Relaxed crystal structures

Pb2Y2O7 (Fd-3m), relaxed in r2SCAN:
{"group": "Fd-3m", "origin": 2, "cell": {"a": 10.664}, "sites": [["Pb", "16c", 0, 0, 0], ["Y", "16d", 0.5, 0.5, 0.5], ["O", "8b", 0.375, 0.375, 0.375], ["O", "48f", 0.3477, 0.125, 0.125]]}

Y2Zr2O7 (Fd-3m), relaxed in r2SCAN:
{"group": "Fd-3m", "origin": 2, "cell": {"a": 10.493}, "sites": [["Y", "16c", 0, 0, 0], ["Zr", "16d", 0.5, 0.5, 0.5], ["O", "8a", 0.125, 0.125, 0.125], ["O", "48f", 0.4099, 0.125, 0.125]]}

Ce2Y2O7 (Fd-3m), relaxed in r2SCAN:
{"group": "Fd-3m", "origin": 2, "cell": {"a": 10.849}, "sites": [["Y", "16c", 0, 0, 0], ["Ce", "16d", 0.5, 0.5, 0.5], ["O", "8a", 0.125, 0.125, 0.125], ["O", "48f", 0.3965, 0.125, 0.125]]}
